Relaxed surfaces of MgCl2As2 (P-3m1)

Miller indices refer to the conventional cell with roughly a = 3.6 Å, c = 10.6 Å. A slab's termination, or an adsorbate's site, needn't be the most stable one. Unless it was free, the lattice is the bulk crystal's, which may come from another functional.

A (0001) slab (2 As, 2 Cl and 1 Mg atoms), relaxed in r2SCAN+rVV10 with the first atom held:
5
Lattice="3.5916 0 0 -1.7958 3.1104 0 0 0 21.7603" pbc="T T F"
Cl 1.796 1.037 11.841
As 1.796 1.037 7.136
As 0 2.074 8.499
Mg 0 0 13.221
Cl 0 2.074 14.602

A (10-15) slab (14 As, 14 Cl and 7 Mg atoms), relaxed in r2SCAN+rVV10:
35
Lattice="3.5916 0 0 1.7958 18.9094 0 0 0 28.3849" pbc="T T F"
Cl 3.592 4.282 7.434
As 3.592 12.096 8.477
Mg 1.796 3.634 8.844
Cl 1.796 1.165 8.904
As 1.796 13.366 9.523
As 1.796 9.455 10.309
Mg 3.592 1.078 10.647
Cl 3.592 3.566 10.654
Cl 1.796 17.477 10.689
As 3.592 11.14 10.786
As 3.592 7.065 12.162
Cl 1.796 0.971 12.373
Mg 3.592 17.386 12.421
Cl 3.592 14.89 12.473
As 1.796 8.706 12.658
As 1.796 4.53 13.921
Cl 1.796 12.29 14.234
Mg 1.796 14.795 14.192
Cl 1.796 17.299 14.151
As 3.592 6.151 14.464
As 3.592 1.975 15.727
Cl 3.592 14.7 15.912
Cl 3.592 9.709 16.012
Mg 3.592 12.204 15.964
As 1.796 3.615 16.223
As 3.592 18.449 17.599
Cl 1.796 7.114 17.731
Mg 1.796 9.602 17.738
Cl 1.796 12.113 17.696
As 3.592 1.225 18.076
As 1.796 16.223 18.862
Mg 3.592 7.047 19.54
Cl 3.592 9.515 19.481
As 3.592 17.494 19.907
Cl 1.796 6.398 20.951

A (01-14) slab (12 As, 12 Cl and 6 Mg atoms), relaxed in r2SCAN+rVV10 with the first 12 atoms held:
30
Lattice="3.5916 0 0 0 16.4466 0 0 0 26.7293" pbc="T T F"
As 1.796 9.454 11.228
Cl 1.796 14.76 11.432
Cl 0 4.04 12.735
As 0 9.346 12.939
Mg 1.796 2.353 13.101
As 0 11.807 13.263
Cl 0 0.666 13.467
Cl 1.796 6.393 14.769
As 1.796 11.699 14.973
Mg 0 4.706 15.135
As 1.796 14.16 15.297
Cl 1.796 3.019 15.501
As 1.796 5.375 7.359
Cl 0 15.705 8.629
As 0 4.647 8.832
Cl 0 12.406 8.958
Mg 1.796 13.958 9.127
As 0 7.107 9.259
Cl 1.796 1.677 10.684
As 1.796 6.998 10.993
Mg 0 16.442 11.032
Cl 0 8.784 16.728
As 0 14.009 17.026
Mg 1.796 7.096 17.173
As 0 0.024 17.464
Cl 0 5.413 17.547
As 1.796 15.72 18.927
Mg 0 9.61 19.027
Cl 1.796 11.161 19.2
Cl 1.796 7.872 19.551

A (01-14) slab (12 As, 12 Cl and 6 Mg atoms), relaxed in r2SCAN+rVV10 with the first 12 atoms held:
30
Lattice="3.5916 0 0 0 16.4466 0 0 0 26.7293" pbc="T T F"
As 1.796 9.454 11.228
Cl 1.796 14.76 11.432
Cl 0 4.04 12.735
As 0 9.346 12.939
Mg 1.796 2.353 13.101
As 0 11.807 13.263
Cl 0 0.666 13.467
Cl 1.796 6.393 14.769
As 1.796 11.699 14.973
Mg 0 4.706 15.135
As 1.796 14.16 15.297
Cl 1.796 3.019 15.501
As 1.796 5.466 7.32
Cl 0 15.704 8.63
As 0 4.675 8.764
Cl 0 12.405 8.957
Mg 1.796 13.957 9.127
As 0 7.123 9.259
Cl 1.796 1.679 10.683
As 1.796 6.999 11.003
Mg 0 16.443 11.03
Cl 0 8.784 16.729
As 0 13.985 17.033
Mg 1.796 7.096 17.175
Cl 0 5.413 17.547
As 0 16.434 17.54
Mg 0 9.607 19.029
As 1.796 15.635 18.979
Cl 1.796 11.157 19.204
Cl 1.796 7.867 19.553

A (10-13) slab (12 As, 12 Cl and 6 Mg atoms), relaxed in r2SCAN+rVV10:
30
Lattice="3.5916 0 0 1.7958 14.2397 0 0 0 29.4422" pbc="T T F"
Cl 3.592 6.348 7.247
As 1.796 12.253 8.695
Mg 1.796 6.082 8.778
As 3.592 13.756 9.362
Cl 1.796 3.714 9.472
Cl 3.592 6.486 10.542
As 3.592 10.181 11.112
Mg 3.592 4.094 11.181
As 1.796 11.929 11.171
Cl 3.592 1.689 11.862
Cl 1.796 4.433 12.878
As 1.796 8.255 13.49
Mg 1.796 2.03 13.551
As 3.592 9.97 13.571
Cl 3.592 13.853 14.195
Cl 3.592 2.368 15.247
As 3.592 6.251 15.872
Mg 1.796 14.192 15.892
As 1.796 7.966 15.953
Cl 1.796 11.788 16.564
Cl 1.796 0.292 17.58
As 1.796 4.292 18.271
As 3.592 6.04 18.33
Mg 3.592 12.127 18.261
Cl 3.592 9.735 18.9
Cl 1.796 12.507 19.971
As 3.592 2.465 20.081
As 1.796 3.968 20.747
Mg 1.796 10.139 20.665
Cl 3.592 9.873 22.196
